Relaxed point defects in Ca3Cd2As2S2 (R-3m)

Each is one defect in a periodic cell, named by the atoms that it adds and removes. Nearby atoms may have rearranged, and its site needn't be the most stable one. Unless it was free, the lattice is the bulk crystal's, which may come from another functional.

One S vacancy (As14Ca21Cd14S13), relaxed in r2SCAN+rVV10:
62
Lattice="10.6002 -3.672 0 -19.0804 -3.672 0 10.6002 -8.5681 -13.6015" pbc="T T T"
Ca 0 -12.279 -13.594
Ca -4.241 -12.235 -13.6
Ca 4.235 -12.243 -13.6
Ca 8.445 -12.219 -13.594
Ca 12.754 -12.221 -13.594
S -6.361 -11.016 -12.025
S -2.114 -11.011 -12.048
S 2.113 -11.012 -12.047
S 6.358 -11.016 -12.027
S 10.599 -11.024 -12.048
S 14.84 -11.015 -12.027
S 19.081 -11.017 -12.029
Ca -8.478 -9.793 -10.46
Ca -4.241 -9.795 -10.461
Ca 0 -9.792 -10.478
Ca 4.237 -9.793 -10.46
Ca 8.484 -9.793 -10.459
Ca 12.717 -9.789 -10.46
Ca 16.96 -9.791 -10.46
As 0 -12.24 -8.737
As -6.363 -8.569 -8.734
As -2.119 -8.569 -8.737
As 2.117 -8.565 -8.735
As 6.362 -8.569 -8.737
As 10.6 -8.568 -8.729
As 14.84 -8.568 -8.735
Cd -2.119 -11.016 -7.737
Cd 2.117 -11.013 -7.738
Cd -4.24 -7.347 -7.74
Cd -0.003 -7.345 -7.729
Cd 4.241 -7.345 -7.74
Cd 8.479 -7.343 -7.731
Cd 12.721 -7.345 -7.729
Cd -10.6 -8.578 -5.861
Cd -6.364 -8.578 -5.861
Cd -2.109 -8.565 -5.861
Cd 2.113 -8.559 -5.861
Cd 6.371 -8.567 -5.863
Cd 0.001 -4.896 -5.855
Cd 4.235 -4.89 -5.861
As -12.719 -7.345 -4.87
As -8.482 -7.339 -4.872
As -4.242 -7.35 -4.874
As 4.246 -7.345 -4.874
As 8.489 -7.35 -4.845
As 0 -7.334 -4.841
As 2.113 -3.677 -4.843
Ca -14.841 -6.125 -3.134
Ca -10.605 -6.116 -3.133
Ca -6.359 -6.12 -3.136
Ca -2.155 -6.139 -3.141
Ca 2.154 -6.14 -3.141
Ca 6.366 -6.118 -3.134
Ca 10.6 -6.081 -3.14
S -16.952 -4.886 -1.568
S -12.731 -4.905 -1.566
S -8.474 -4.909 -1.569
S -4.254 -4.895 -1.568
S 4.254 -4.9 -1.567
S 8.476 -4.883 -1.566
Ca 6.36 -3.672 0.001
Ca 0.004 -0.002 0.001
